Relaxed structures from a DFT study of interstitial H in amorphous In-Zn oxide (In:Zn = 5:1)

They can include metastable forms and reference structures, such as a clean host or a free molecule. Learned potentials proposed many of the starting structures, and made any amorphous part.

A periodic cell (HIn60O102Zn12, charge +1), relaxed in HSE06:
175
Lattice="13.2983 0 0 0 13.2983 0 0 0 13.2983" pbc="T T T"
O 5.942 11.16 0.056
In 12.512 5.319 0.287
In 7.962 10.425 0.346
In 0.746 11.659 0.329
Zn 6.288 13.085 0.316
In 4.295 7.47 0.416
In 6.824 5.376 0.466
O 0.74 0.567 0.553
O 0.431 3.659 0.6
O 8.605 8.354 0.56
In 10.964 8.982 0.726
O 3.232 2.657 0.797
O 2.901 12.101 0.816
O 0.626 6.796 0.927
O 13.032 9.818 0.937
In 10.098 13.038 0.869
O 3 8.922 1.037
O 10.054 10.911 1.178
O 3.395 5.516 1.365
Zn 10.094 3.915 1.636
O 11.53 1.179 1.696
O 5.986 7.063 1.655
O 6.133 0.946 1.858
In 5.052 2.638 1.896
O 8.733 5.543 1.903
In 1.859 3.713 2.107
O 6.101 4.418 2.236
O 11.651 4.963 2.341
In 7.838 7.877 2.471
O 7.661 10.039 2.547
O 0.801 11.791 2.529
In 0.088 0.5 2.648
O 8.957 2.724 2.615
Zn 10.45 6.445 2.673
Zn 4.755 5.843 2.818
In 1.243 7.17 2.792
O 10.312 8.372 2.76
Zn 2.829 11.891 2.798
O 9.25 13.014 2.808
Zn 13.061 10.209 2.94
In 9.583 10.838 3.248
In 7.537 1.009 3.291
O 0.905 2.26 3.284
O 3.622 3.144 3.426
In 7.775 4.368 3.483
O 1.093 5.186 3.548
In 10.498 1.461 3.602
O 3.044 7.355 3.739
O 0.041 8.484 3.762
O 4.194 10.928 3.848
O 3.004 0.074 3.993
O 11.996 0.073 4.089
O 7.717 6.744 4.217
O 11.465 10.49 4.159
In 6.49 10.638 4.239
O 6.502 2.66 4.346
In 12.391 4.651 4.359
O 6.58 12.731 4.425
O 5.776 8.763 4.586
O 10.98 6.246 4.68
In 3.733 9.077 4.655
In 2.263 1.818 4.803
O 11.336 2.945 4.805
O 4.761 5.515 4.763
In 11.517 8.373 4.822
O 8.819 1.343 4.951
In 2.595 5.514 5.008
O 8.534 10.93 5.092
In 4.771 3.419 5.225
In 4.618 12.875 5.188
Zn 6.088 6.999 5.319
O 8.198 4.479 5.463
In 11.938 12.023 5.586
In 9.133 6.262 5.796
O 4.151 1.449 6.023
O 2.64 3.654 5.973
In 8.389 12.91 5.953
O 9.804 8.285 6.068
O 0.739 1.383 6.215
In 7.598 2.654 6.285
O 13.245 4.813 6.275
O 2.068 6.649 6.54
O 10.631 0.15 6.575
O 0.388 11.514 6.572
O 5.31 11.531 6.606
In 11.084 2.189 6.692
O 3.325 9.136 6.651
O 12.483 8.232 6.818
Zn 9.164 10.058 6.833
O 11.04 10.818 7.142
O 7.069 0.825 7.168
O 5.636 3.574 7.201
O 5.741 7.111 7.233
In 0.929 3.224 7.314
O 9.295 2.884 7.443
In 0.2 6.511 7.484
In 0.992 13.227 7.646
O 8.503 11.81 7.728
In 3.452 7.349 7.835
O 9.063 6.229 7.897
In 12.86 10.041 7.89
In 4.137 10.45 7.987
In 4.393 1.962 8.051
In 10.527 7.754 8.076
O 12.282 2.781 8.208
In 6.569 12.361 8.293
In 5.899 5.326 8.388
In 10.459 12.432 8.428
O 2.225 1.78 8.495
Zn 6.942 8.423 8.497
O 8.785 9.05 8.547
O 2.633 12.057 8.506
H 3.467 12.701 8.565
O 4.688 13.287 8.692
O 11.912 6.267 8.921
O 6.047 10.245 8.946
O 12.652 12.887 8.911
O 1.47 7.131 9.075
O 0.955 4.202 9.235
O 4.087 5.894 9.277
In 9.03 2.638 9.388
O 3.753 8.816 9.388
O 11.542 9.089 9.412
O 0.816 10.339 9.538
O 7.274 4.146 9.564
O 10.042 0.856 9.677
In 12.14 4.248 9.723
O 6.696 6.935 9.782
In 8.572 5.829 9.931
O 4.882 2.319 10.082
O 10.106 4.208 10.272
In 1.887 8.745 10.34
In 1.653 2.414 10.414
In 9.584 9.651 10.445
O 10.182 11.702 10.385
O 6.835 12.705 10.441
In 1.666 5.676 10.6
In 1.904 11.853 10.603
In 12.006 0.266 10.743
In 4.808 7.306 10.735
In 4.759 0.266 10.759
O 9.697 7.336 10.774
In 11.796 7.32 10.994
In 6.06 10.605 11.047
Zn 12.497 10.247 11.076
O 4.098 11.538 11.07
O 2.436 0.557 11.204
O 12.978 2.127 11.153
In 6.4 3.076 11.191
In 8.809 13.192 11.205
O 8.258 2.16 11.353
O 2.545 3.991 11.433
O 12.908 5.489 11.405
O 0.146 8.443 11.485
O 7.937 10.068 11.597
O 2.682 7.221 11.729
O 13.251 12.011 11.667
O 10.984 9.445 12.014
Zn 9.47 3.659 12.086
O 5.014 8.899 12.116
O 1.965 10.312 12.183
O 8.264 5.264 12.258
O 10.832 0.585 12.427
O 5.156 6.038 12.431
O 4.88 0.765 12.721
Zn 9.254 6.933 12.706
In 3.826 4.402 12.907
O 5.788 3.559 13.07
In 3.914 10.54 13.091
O 10.963 3.664 13.234
In 1.202 8.495 13.248
O 8.244 12.697 13.183
In 2.846 0.768 13.295
In 12.456 2.088 13.254
O 11.156 6.931 13.27

A periodic cell (HIn60O102Zn12, charge +1), relaxed in r2SCAN:
175
Lattice="13.2983 0 0 0 13.2983 0 0 0 13.2983" pbc="T T T"
O 5.935 11.19 0.054
In 12.509 5.337 0.292
In 0.724 11.683 0.306
Zn 6.293 13.117 0.254
In 7.931 10.428 0.404
O 0.755 0.602 0.542
In 6.822 5.397 0.467
In 4.242 7.472 0.463
O 0.457 3.683 0.589
O 8.665 8.368 0.63
O 2.912 12.125 0.786
O 3.262 2.65 0.851
In 10.986 8.928 0.858
In 10.114 13.074 0.896
O 0.571 6.812 0.987
O 12.996 9.827 0.972
O 2.922 8.922 1.099
O 10.074 10.911 1.196
O 3.358 5.537 1.411
Zn 10.082 3.889 1.611
O 11.529 1.236 1.695
O 5.97 7.103 1.68
O 6.111 0.936 1.817
O 8.729 5.535 1.898
In 5.061 2.651 2.023
In 1.863 3.765 2.122
O 6.051 4.487 2.258
O 11.631 4.943 2.326
In 7.795 7.899 2.533
O 0.807 11.809 2.511
In 0.109 0.541 2.642
O 8.935 2.717 2.588
O 7.653 10.055 2.612
Zn 10.402 6.377 2.757
In 1.326 7.225 2.803
O 10.334 8.31 2.839
Zn 2.82 11.874 2.766
O 9.268 13.024 2.833
Zn 4.736 5.925 2.883
Zn 13.089 10.234 2.973
In 7.535 0.999 3.259
O 0.836 2.347 3.318
In 9.581 10.864 3.272
O 3.579 3.197 3.475
In 7.745 4.371 3.478
In 10.499 1.486 3.616
O 1.104 5.235 3.565
O 3.058 0.151 3.828
O 3.128 7.35 3.77
O 0.097 8.519 3.804
O 4.147 10.935 3.855
O 11.992 0.065 4.054
O 7.706 6.704 4.246
O 11.47 10.475 4.157
O 6.45 2.648 4.279
In 12.44 4.611 4.34
In 6.506 10.616 4.425
O 6.63 12.739 4.4
O 5.777 8.711 4.593
O 10.998 6.189 4.716
In 3.729 9.1 4.744
In 2.265 1.817 4.775
O 11.32 2.957 4.833
O 4.772 5.513 4.822
In 11.535 8.34 4.82
O 8.804 1.378 4.952
In 2.586 5.508 5.066
O 8.573 10.922 5.137
In 4.625 12.835 5.095
In 4.771 3.425 5.272
Zn 6.082 6.967 5.372
O 8.177 4.444 5.465
In 11.952 12.023 5.571
In 9.13 6.211 5.828
O 4.156 1.39 5.965
O 2.669 3.637 6.018
In 8.412 12.924 5.955
O 9.8 8.246 6.062
O 0.75 1.318 6.181
In 7.595 2.644 6.306
O 0.016 4.765 6.263
O 2.082 6.736 6.55
O 5.436 11.428 6.452
O 0.416 11.464 6.487
O 10.623 0.132 6.557
In 11.087 2.178 6.721
O 3.344 9.262 6.742
O 12.466 8.163 6.842
Zn 9.19 10.022 6.831
O 11.07 10.772 7.147
O 7.091 0.821 7.209
O 5.655 3.514 7.228
In 0.961 3.151 7.317
O 5.693 7.069 7.283
O 9.304 2.904 7.468
In 0.219 6.441 7.505
In 1.079 13.158 7.626
O 8.574 11.78 7.728
In 12.914 9.998 7.817
O 9.036 6.175 7.94
In 3.468 7.452 7.866
In 4.449 1.748 7.993
In 10.517 7.692 8.064
In 4.092 10.717 8.056
O 12.326 2.702 8.233
In 6.671 12.29 8.313
In 10.512 12.409 8.433
O 2.262 1.711 8.462
In 5.825 5.249 8.478
Zn 6.853 8.39 8.462
O 8.711 8.991 8.486
O 2.443 11.917 8.572
O 4.764 13.046 8.604
O 11.898 6.159 8.91
O 6.035 10.221 8.95
O 12.662 12.864 8.883
O 1.422 7.134 9.11
O 1.012 4.167 9.222
O 4.001 5.902 9.341
In 8.973 2.634 9.413
O 3.738 8.845 9.472
O 11.455 9.018 9.475
O 0.666 10.243 9.574
O 10.063 0.854 9.675
O 7.214 4.08 9.672
In 12.187 4.104 9.81
O 6.664 6.916 9.809
O 4.827 2.204 10.005
In 8.531 5.807 9.996
O 10.104 4.186 10.302
In 1.746 2.383 10.383
In 1.847 8.733 10.39
In 9.494 9.592 10.356
O 10.141 11.643 10.382
O 6.867 12.655 10.475
In 1.794 5.628 10.554
In 1.846 11.83 10.559
In 4.682 0.138 10.654
In 12.038 0.322 10.703
In 4.788 7.336 10.774
O 9.704 7.369 10.807
In 11.841 7.16 10.878
Zn 12.481 10.224 10.955
O 12.994 2.197 11.113
In 6.069 10.575 11.067
O 4.08 11.459 11.093
O 2.435 0.528 11.223
In 8.827 13.185 11.217
In 6.299 2.832 11.272
O 8.258 2.107 11.41
O 2.623 3.94 11.447
O 12.973 5.419 11.414
O 0.012 8.453 11.529
O 7.94 9.985 11.644
O 13.207 12.016 11.646
O 2.63 7.224 11.798
Zn 9.434 3.647 12.106
O 5.014 8.89 12.202
O 10.894 9.809 12.156
O 1.915 10.296 12.188
O 8.299 5.304 12.273
O 10.858 0.57 12.418
H 10.61 10.707 12.374
O 5.136 6.05 12.466
O 4.974 0.852 12.569
Zn 9.26 6.959 12.738
In 3.851 4.392 12.967
O 5.821 3.559 13.116
In 3.889 10.525 13.105
In 12.483 2.112 13.245
O 10.968 3.683 13.211
O 11.193 7.013 13.179
O 8.263 12.679 13.211
In 2.918 0.791 13.286
In 1.138 8.489 13.262

A periodic cell (HIn60O102Zn12, charge +1), relaxed in HSE06:
175
Lattice="13.2983 0 0 0 13.2983 0 0 0 13.2983" pbc="T T T"
O 5.944 11.154 0.066
In 12.516 5.337 0.302
In 0.733 11.66 0.309
Zn 6.288 13.088 0.28
In 7.937 10.412 0.392
O 0.741 0.576 0.543
In 6.814 5.371 0.455
In 4.269 7.465 0.455
O 0.442 3.676 0.614
O 8.654 8.361 0.634
O 3.247 2.638 0.818
O 2.891 12.091 0.792
In 10.989 8.931 0.855
In 10.098 13.066 0.894
O 0.59 6.809 0.987
O 13.007 9.813 0.964
O 2.955 8.911 1.053
O 10.06 10.907 1.201
O 3.381 5.505 1.394
Zn 10.102 3.896 1.636
O 11.526 1.213 1.696
O 5.981 7.056 1.67
O 6.158 0.955 1.823
O 8.734 5.522 1.92
In 5.049 2.621 1.952
In 1.869 3.728 2.125
O 6.094 4.416 2.226
O 11.648 4.959 2.344
In 7.79 7.886 2.521
O 0.796 11.801 2.51
In 0.092 0.515 2.637
O 8.96 2.711 2.613
O 7.655 10.036 2.608
Zn 4.752 5.827 2.841
Zn 10.401 6.386 2.757
In 1.271 7.201 2.828
O 10.35 8.318 2.825
Zn 2.824 11.873 2.782
O 9.261 13.021 2.826
Zn 13.068 10.231 2.971
In 7.538 1.005 3.288
O 0.891 2.278 3.295
In 9.564 10.871 3.272
O 3.618 3.151 3.442
In 7.764 4.348 3.482
In 10.504 1.473 3.619
O 1.106 5.205 3.568
O 3.052 7.377 3.801
O 0.055 8.509 3.799
O 3.052 0.107 3.904
O 4.163 10.921 3.86
O 11.994 0.068 4.07
O 7.71 6.724 4.245
O 11.446 10.49 4.165
O 6.484 2.656 4.332
In 12.422 4.633 4.365
In 6.488 10.623 4.378
O 6.609 12.734 4.399
O 5.765 8.732 4.599
O 10.991 6.205 4.723
In 3.725 9.103 4.746
In 2.271 1.798 4.788
O 11.352 2.942 4.828
O 4.756 5.501 4.779
In 11.517 8.355 4.821
O 8.82 1.356 4.958
In 2.587 5.524 5.06
O 8.548 10.934 5.129
In 4.631 12.845 5.138
In 4.763 3.411 5.258
Zn 6.064 6.973 5.344
O 8.208 4.451 5.459
In 11.936 12.028 5.582
In 9.128 6.23 5.822
O 4.161 1.406 5.99
O 2.652 3.639 5.971
In 8.398 12.921 5.964
O 9.808 8.258 6.066
O 0.779 1.326 6.215
In 7.591 2.65 6.303
O 0.015 4.791 6.272
O 0.388 11.482 6.509
O 5.404 11.458 6.493
O 10.63 0.136 6.574
O 2.103 6.698 6.582
In 11.08 2.178 6.71
O 3.353 9.255 6.741
O 12.47 8.186 6.849
Zn 9.182 10.041 6.835
O 7.085 0.819 7.184
O 5.639 3.533 7.222
O 11.061 10.788 7.165
In 0.963 3.169 7.315
O 5.696 7.072 7.262
O 9.295 2.873 7.464
In 0.224 6.468 7.502
In 1.068 13.16 7.646
O 8.556 11.803 7.736
In 12.9 10.016 7.828
O 9.073 6.195 7.926
In 3.476 7.455 7.869
In 4.434 1.775 8.02
In 10.528 7.717 8.058
In 4.079 10.71 8.059
O 12.309 2.746 8.206
In 6.647 12.314 8.316
In 5.828 5.276 8.446
In 10.501 12.421 8.443
O 2.265 1.753 8.481
Zn 6.847 8.415 8.47
O 8.716 8.999 8.492
O 2.447 11.929 8.576
O 4.767 13.099 8.647
O 11.91 6.189 8.91
O 12.653 12.882 8.899
O 6.017 10.241 8.958
O 1.42 7.126 9.116
O 0.991 4.168 9.228
O 4.027 5.916 9.325
In 9.029 2.642 9.411
O 3.727 8.841 9.466
O 11.447 9.022 9.485
O 7.246 4.13 9.62
O 0.675 10.238 9.566
O 10.068 0.851 9.694
In 12.183 4.143 9.774
O 6.665 6.928 9.795
O 4.875 2.217 10.03
In 8.54 5.84 9.965
O 10.117 4.21 10.287
In 1.717 2.385 10.396
In 1.844 8.726 10.381
In 9.495 9.6 10.356
O 10.118 11.645 10.378
O 6.871 12.657 10.48
In 1.758 5.633 10.561
In 1.868 11.826 10.563
In 4.706 0.165 10.692
In 12.045 0.304 10.728
In 4.785 7.332 10.765
O 9.711 7.366 10.811
In 11.84 7.17 10.881
Zn 12.502 10.216 10.968
O 12.991 2.173 11.133
In 6.073 10.586 11.068
O 4.094 11.472 11.103
O 2.424 0.532 11.217
In 6.357 2.948 11.198
In 8.821 13.189 11.213
O 8.268 2.143 11.371
O 2.6 3.952 11.433
O 12.952 5.424 11.415
O 0.019 8.442 11.534
O 7.938 9.978 11.638
O 13.228 12.004 11.652
O 2.618 7.216 11.776
Zn 9.459 3.677 12.094
O 5.016 8.881 12.18
O 10.894 9.813 12.16
O 1.923 10.284 12.17
O 8.287 5.305 12.276
O 10.862 0.546 12.427
H 10.613 10.709 12.367
O 5.126 6.045 12.457
O 4.905 0.763 12.641
Zn 9.265 6.957 12.737
In 3.839 4.384 12.939
O 5.802 3.555 13.054
In 3.894 10.518 13.088
O 10.971 3.678 13.228
O 11.197 7.014 13.194
O 8.266 12.674 13.196
In 2.878 0.76 13.283
In 12.48 2.106 13.256
In 1.16 8.474 13.255

A periodic cell (HIn60O102Zn12, charge +1), relaxed in r2SCAN:
175
Lattice="13.2983 0 0 0 13.2983 0 0 0 13.2983" pbc="T T T"
O 11.138 6.934 0.008
O 5.923 11.211 0.06
Zn 6.287 13.134 0.227
In 12.509 5.324 0.279
In 0.744 11.699 0.314
In 7.929 10.423 0.391
O 0.791 0.614 0.524
In 6.805 5.42 0.452
In 4.231 7.484 0.452
O 0.455 3.671 0.576
O 8.583 8.345 0.619
In 10.955 8.983 0.741
O 3.26 2.665 0.808
O 2.967 12.187 0.796
In 10.126 13.02 0.899
O 0.603 6.793 0.969
O 12.997 9.851 0.956
O 2.934 8.942 1.114
O 10.035 10.897 1.19
O 3.352 5.516 1.403
Zn 10.095 3.923 1.62
O 11.601 1.127 1.741
O 5.936 7.104 1.684
O 6.134 0.955 1.806
In 5.103 2.697 1.901
O 8.759 5.577 1.884
In 1.879 3.789 2.09
O 6.088 4.508 2.262
O 11.641 4.954 2.333
In 7.758 7.886 2.538
O 0.842 11.8 2.505
In 0.195 0.529 2.628
O 8.989 2.679 2.56
O 7.62 10.045 2.607
Zn 10.462 6.471 2.662
In 1.303 7.215 2.803
O 10.313 8.405 2.818
Zn 2.866 11.875 2.756
Zn 4.729 5.931 2.881
Zn 13.095 10.225 2.937
O 9.359 13.009 2.888
In 7.593 1.03 3.227
O 0.932 2.33 3.292
In 9.576 10.759 3.259
O 3.664 3.182 3.431
In 7.811 4.406 3.439
In 10.576 1.468 3.625
O 1.104 5.221 3.554
O 3.112 7.348 3.755
O 0.102 8.533 3.793
O 4.199 10.935 3.833
O 3.018 0.082 3.933
O 11.497 10.527 4.136
O 12.264 0.264 4.298
O 6.557 2.72 4.308
In 12.41 4.662 4.341
O 7.66 6.652 4.259
In 6.507 10.617 4.412
O 6.665 12.783 4.402
O 5.786 8.697 4.551
In 2.393 1.869 4.721
O 11.031 6.27 4.667
In 3.741 9.091 4.71
O 11.419 2.927 4.847
O 4.739 5.54 4.824
In 11.555 8.375 4.837
O 8.855 1.373 4.962
In 2.551 5.512 5.08
O 8.571 10.902 5.127
In 4.65 12.824 5.111
In 4.82 3.469 5.229
O 8.635 4.35 5.293
H 0.006 1.038 5.383
Zn 6.063 6.988 5.397
In 11.911 11.997 5.591
In 9.154 6.243 5.794
In 8.378 12.922 5.915
O 0.723 1.273 6.044
O 4.26 1.43 5.954
O 2.654 3.612 5.989
O 9.795 8.258 6.071
In 7.7 2.738 6.219
O 0.043 4.814 6.237
O 5.491 11.399 6.422
O 10.608 0.152 6.563
O 2.069 6.75 6.553
O 0.367 11.479 6.562
In 10.978 2.223 6.733
O 3.371 9.259 6.711
O 12.473 8.195 6.821
Zn 9.171 10.016 6.845
O 5.825 3.625 7.125
O 11.023 10.783 7.142
O 7.05 0.921 7.255
In 0.92 3.198 7.311
O 5.696 7.088 7.296
O 9.255 2.959 7.54
In 0.192 6.481 7.515
O 8.563 11.822 7.679
In 1.03 13.124 7.71
In 5.08 1.661 7.858
O 8.928 6.186 7.915
In 3.466 7.452 7.86
In 12.834 9.991 7.899
In 4.083 10.699 8.046
In 10.449 7.671 8.101
O 12.281 2.77 8.176
In 6.694 12.178 8.343
O 1.918 1.633 8.412
In 10.486 12.427 8.437
In 5.84 5.27 8.506
Zn 6.89 8.364 8.488
O 8.711 9.04 8.534
O 4.787 12.967 8.529
O 2.443 11.881 8.609
O 11.861 6.179 8.906
O 12.591 12.869 8.906
O 6.016 10.186 8.959
O 1.426 7.144 9.101
O 0.958 4.204 9.216
O 4.002 5.907 9.318
O 11.457 8.993 9.407
In 8.879 2.605 9.465
O 3.714 8.862 9.462
O 10.002 0.857 9.685
O 7.156 4.041 9.727
O 0.595 10.275 9.657
In 12.122 4.158 9.787
O 6.652 6.905 9.834
O 4.896 2.15 9.868
In 8.504 5.753 10.014
In 1.649 2.378 10.334
O 10.057 4.147 10.316
In 1.832 8.746 10.374
In 9.543 9.605 10.447
O 10.157 11.666 10.387
O 6.851 12.648 10.461
In 4.609 0.129 10.565
In 1.718 5.646 10.573
In 1.821 11.822 10.588
In 11.98 0.306 10.732
In 4.761 7.338 10.766
O 9.661 7.302 10.789
In 11.781 7.279 10.957
O 12.94 2.192 11.114
Zn 12.433 10.256 11.113
In 6.042 10.573 11.079
O 4.068 11.474 11.107
O 2.446 0.55 11.184
In 8.809 13.147 11.24
In 6.23 2.702 11.344
O 2.605 3.923 11.385
O 12.916 5.465 11.406
O 8.218 2.07 11.471
O 0.098 8.413 11.537
O 7.915 10.018 11.638
O 13.208 12.058 11.683
O 2.662 7.206 11.788
O 10.942 9.459 12.029
Zn 9.417 3.611 12.138
O 4.994 8.901 12.197
O 1.918 10.333 12.236
O 8.288 5.27 12.294
O 10.842 0.604 12.457
O 5.031 0.917 12.465
O 5.131 6.06 12.463
Zn 9.244 6.942 12.745
In 3.803 4.433 12.912
O 5.768 3.576 13.133
In 3.894 10.544 13.128
In 2.928 0.822 13.236
O 10.966 3.65 13.226
O 8.249 12.686 13.238
In 12.472 2.09 13.253
In 1.147 8.506 13.287

A periodic cell (HIn60O102Zn12, charge +1), relaxed in HSE06:
175
Lattice="13.2983 0 0 0 13.2983 0 0 0 13.2983" pbc="T T T"
O 5.926 11.2 0.054
Zn 6.287 13.131 0.229
In 12.517 5.33 0.29
In 0.765 11.701 0.317
In 6.816 5.409 0.447
O 11.061 6.906 0.414
In 7.916 10.413 0.386
O 0.788 0.603 0.528
In 4.293 7.504 0.467
O 0.456 3.675 0.574
O 8.571 8.359 0.603
O 3.259 2.659 0.794
In 10.951 9.027 0.753
O 2.97 12.182 0.792
O 13.008 9.858 0.938
In 10.107 13.029 0.903
O 0.642 6.787 0.953
O 2.973 8.942 1.063
O 10.023 10.91 1.191
O 3.369 5.493 1.407
O 11.594 1.126 1.746
Zn 10.12 3.913 1.652
O 5.968 7.079 1.69
O 6.16 0.972 1.806
In 5.096 2.683 1.872
O 8.745 5.562 1.892
In 1.878 3.768 2.09
O 6.119 4.46 2.237
O 11.678 4.901 2.364
Zn 10.531 6.508 2.483
In 7.822 7.873 2.529
O 0.843 11.805 2.5
In 0.173 0.517 2.625
O 9.001 2.672 2.585
O 7.608 10.036 2.599
Zn 4.757 5.859 2.849
In 1.261 7.184 2.816
Zn 2.877 11.896 2.765
O 10.222 8.455 2.858
Zn 13.081 10.237 2.932
O 9.348 13.012 2.879
In 7.592 1.034 3.242
O 0.978 2.28 3.266
In 9.559 10.746 3.259
O 3.688 3.152 3.422
In 7.827 4.396 3.438
In 10.573 1.458 3.635
O 1.109 5.2 3.561
O 0.03 8.51 3.736
O 3.036 7.387 3.794
O 4.206 10.929 3.836
O 3.027 0.064 3.989
O 11.484 10.547 4.141
O 12.255 0.259 4.298
O 6.57 2.726 4.328
O 7.653 6.668 4.258
In 12.376 4.675 4.364
In 6.49 10.621 4.374
O 6.65 12.777 4.403
O 11.018 6.291 4.635
O 5.761 8.727 4.604
In 2.403 1.863 4.724
In 3.729 9.107 4.721
O 4.722 5.529 4.791
In 11.515 8.38 4.808
O 11.417 2.917 4.858
O 8.853 1.351 4.969
In 2.554 5.516 5.071
O 8.546 10.91 5.119
In 4.658 12.835 5.14
In 4.821 3.462 5.226
O 8.611 4.365 5.303
H 0.022 1.046 5.393
Zn 6.047 6.991 5.378
In 11.899 12.006 5.599
In 9.157 6.254 5.757
In 8.354 12.916 5.916
O 0.734 1.276 6.049
O 4.271 1.444 5.971
O 2.639 3.61 5.968
O 9.788 8.269 6.068
In 7.701 2.737 6.214
O 0.042 4.83 6.235
O 5.459 11.42 6.449
O 10.61 0.149 6.578
O 2.113 6.695 6.597
O 0.344 11.504 6.583
In 10.972 2.212 6.731
O 3.358 9.26 6.718
O 12.482 8.22 6.792
Zn 9.164 10.036 6.85
O 5.825 3.634 7.123
O 7.04 0.916 7.235
O 11.018 10.795 7.157
In 0.915 3.213 7.313
O 5.699 7.077 7.292
O 9.244 2.91 7.542
In 0.203 6.514 7.475
O 8.546 11.838 7.682
In 1.008 13.137 7.733
In 5.111 1.666 7.861
O 8.95 6.196 7.899
In 3.504 7.455 7.854
In 12.83 10.002 7.89
In 4.065 10.703 8.044
In 10.436 7.688 8.051
O 12.266 2.805 8.152
In 6.673 12.174 8.341
O 1.859 1.647 8.435
In 10.475 12.431 8.446
In 5.854 5.278 8.503
Zn 6.887 8.372 8.501
O 8.719 9.038 8.554
O 2.435 11.891 8.615
O 4.787 12.992 8.551
O 11.865 6.182 8.845
O 12.571 12.883 8.925
O 5.995 10.193 8.961
O 1.371 7.132 9.116
O 0.933 4.195 9.243
O 4.024 5.918 9.311
O 11.452 8.974 9.373
In 8.902 2.607 9.472
O 3.701 8.848 9.453
O 0.59 10.26 9.65
O 9.989 0.841 9.707
O 7.181 4.068 9.715
In 12.111 4.18 9.754
O 6.66 6.907 9.836
O 4.941 2.147 9.869
In 8.521 5.776 10.008
O 10.068 4.151 10.3
In 1.62 2.378 10.355
In 1.828 8.733 10.357
O 10.151 11.648 10.385
In 9.555 9.591 10.462
O 6.855 12.636 10.454
In 4.616 0.14 10.577
In 1.71 5.644 10.568
In 1.829 11.814 10.588
In 11.98 0.293 10.755
In 4.754 7.331 10.769
O 9.739 7.255 10.833
In 11.857 7.298 10.773
O 12.937 2.167 11.138
In 6.051 10.578 11.074
O 4.078 11.481 11.105
O 2.446 0.55 11.184
Zn 12.458 10.253 11.152
In 8.801 13.128 11.231
In 6.255 2.739 11.32
O 2.593 3.933 11.387
O 12.86 5.5 11.411
O 8.221 2.086 11.455
O 0.104 8.403 11.544
O 7.923 10.027 11.631
O 2.654 7.2 11.748
O 13.225 12.049 11.689
O 10.963 9.398 12.025
Zn 9.432 3.635 12.129
O 5.003 8.902 12.175
O 1.92 10.334 12.228
O 8.297 5.287 12.299
O 10.858 0.585 12.475
O 5.011 0.899 12.478
O 5.123 6.071 12.476
Zn 9.309 6.934 12.775
In 3.795 4.442 12.909
O 5.753 3.589 13.095
In 3.898 10.547 13.104
In 2.921 0.815 13.23
O 10.969 3.657 13.238
O 8.254 12.685 13.22
In 12.469 2.093 13.266
In 1.173 8.501 13.281
